Relaxed structures from a DFT study of rock-salt MgO with 2 Be for Mg in 16 formula units; one quasi-random cell, (001) film at +2% biaxial strain

They can include metastable forms, forms that only their symmetry keeps from distorting, and reference structures, such as a clean host or a free molecule. Many lattices were held, and may come from another functional. Learned potentials proposed many of the starting structures, and made any amorphous part.

A crystal, started in the rock salt structure (2 Be, 14 Mg and 16 O atoms), loosely relaxed in PBEsol while clamped as a (001) film:
32
Lattice="4.3234 4.2375 4.1144 4.2376 4.2939 -4.152 -4.3284 4.299 -4.157" pbc="T T T"
Mg -0.168 6.515 -6.25
O 2.069 6.634 -6.212
O 2.085 8.548 -4.351
O -2.159 4.444 -4.165
O 4.128 6.436 -4.177
Mg 4.262 4.362 -4.124
O -0.238 6.379 -4.129
Mg 2.081 6.396 -4.142
Be -1.821 5.951 -3.718
Mg 4.276 6.376 -2.161
O -0.181 4.244 -2.064
Mg 2.1 4.241 -2.067
O 4.122 4.293 -2.101
Mg -0.011 6.48 -2.069
O 2.051 6.494 -2.123
Mg 2.122 8.629 -2.147
O 4.248 8.591 -2.136
Be -1.78 3.89 -1.738
Mg 4.192 4.302 -0.086
O 4.275 6.432 -0.082
Mg 6.416 6.401 -0.135
O -0.017 6.466 -0.059
Mg 4.284 8.488 -0.079
O 6.351 8.567 -0.091
Mg 0.091 4.239 0.002
O 2.109 4.463 -0.033
Mg 2.124 6.5 -0.038
O 2.184 2.178 1.913
O 6.413 6.39 1.89
Mg 2.154 4.274 1.975
O 4.299 4.288 2.007
Mg 4.396 6.349 2.054

A crystal, started in the rock salt structure (2 Be, 14 Mg and 16 O atoms), relaxed in PBEsol while clamped as a (001) film:
32
Lattice="4.2832 4.2417 4.1132 4.2779 4.2897 -4.1508 -4.2882 4.2947 -4.1558" pbc="T T T"
O 2.024 6.642 -6.192
O 0.103 8.562 -6.206
Be 1.7 8.207 -5.892
O 2.04 8.556 -4.34
O 2.15 4.344 -4.196
O 4.184 6.455 -4.165
Mg 0.037 4.27 -4.125
O -2.12 4.447 -4.136
O -0.205 6.388 -4.113
Mg 2.16 6.42 -4.136
Be -1.774 5.95 -3.689
O 0.128 4.31 -2.089
Mg 2.155 4.253 -2.05
Mg 0.048 6.414 -2.056
O 2.142 6.516 -2.11
Mg 4.309 6.467 -2.146
Mg 2.13 8.64 -2.128
O 4.278 8.587 -2.135
Mg 4.16 10.653 -2.125
Mg 0.092 2.232 -2.044
Mg 0.077 4.26 -0.072
Mg 6.431 6.412 -0.127
O 4.281 6.46 -0.061
Mg 0.032 0.087 -0.01
Mg 4.171 4.326 0.023
O 2.158 4.486 -0.016
O -0.011 6.472 -0.05
Mg 2.138 6.522 -0.018
O 2.166 2.188 1.93
O 6.436 6.403 1.898
Mg 2.144 4.286 1.989
O 4.292 4.321 2.04

A crystal, started in the rock salt structure (2 Be, 14 Mg and 16 O atoms), relaxed in r2SCAN+rVV10 while clamped as a (001) film:
32
Lattice="4.2628 4.2196 4.0931 4.2584 4.2689 -4.1327 -4.2672 4.2733 -4.1372" pbc="T T T"
O 2.015 6.605 -6.164
O 0.101 8.519 -6.178
Be 1.683 8.154 -5.851
O 2.03 8.513 -4.317
O 2.141 4.321 -4.178
Mg 0.04 4.249 -4.11
O -2.107 4.426 -4.125
O -0.194 6.357 -4.095
Mg 2.148 6.385 -4.115
O 4.161 6.424 -4.148
Be -1.759 5.913 -3.666
O 0.128 4.291 -2.082
Mg 4.289 6.437 -2.139
O 2.133 6.482 -2.101
O 4.258 8.544 -2.129
Mg 2.12 8.597 -2.122
Mg 4.138 10.599 -2.119
Mg 0.092 2.223 -2.035
Mg 2.145 4.233 -2.042
Mg 0.051 6.385 -2.048
Mg 0.077 4.239 -0.074
O -0.01 6.44 -0.051
O 4.262 6.427 -0.063
Mg 6.402 6.383 -0.129
Mg 0.032 0.089 -0.012
Mg 4.148 4.306 0.023
O 2.147 4.464 -0.018
Mg 2.129 6.491 -0.02
O 2.157 2.18 1.92
O 6.405 6.372 1.885
Mg 2.132 4.267 1.978
O 4.271 4.299 2.028

A crystal, started in the rock salt structure (2 Be, 14 Mg and 16 O atoms), relaxed in LDA while clamped as a (001) film:
32
Lattice="4.2269 4.1929 4.069 4.2208 4.2378 -4.1029 -4.2322 4.2431 -4.1082" pbc="T T T"
O 2.007 6.557 -6.123
O 0.104 8.461 -6.136
Be 1.698 8.121 -5.837
O 2.021 8.456 -4.286
Mg 0.031 4.22 -4.079
O 2.12 4.289 -4.144
O -2.093 4.391 -4.085
O -0.194 6.318 -4.069
Mg 2.123 6.344 -4.087
O 4.132 6.376 -4.115
Be -1.762 5.895 -3.663
O 0.113 4.26 -2.065
O 2.113 6.433 -2.083
Mg 4.252 6.387 -2.118
Mg 2.101 8.535 -2.101
O 4.22 8.484 -2.104
Mg 4.11 10.532 -2.096
Mg 0.082 2.203 -2.021
Mg 2.125 4.204 -2.026
Mg 0.04 6.339 -2.032
Mg 0.069 4.21 -0.067
Mg 6.345 6.338 -0.119
O 4.225 6.379 -0.056
Mg 0.031 0.084 -0.008
Mg 4.121 4.271 0.021
O 2.127 4.425 -0.015
O -0.011 6.395 -0.044
Mg 2.109 6.443 -0.017
O 2.137 2.161 1.911
O 6.349 6.329 1.889
Mg 2.115 4.239 1.971
O 4.235 4.266 2.019
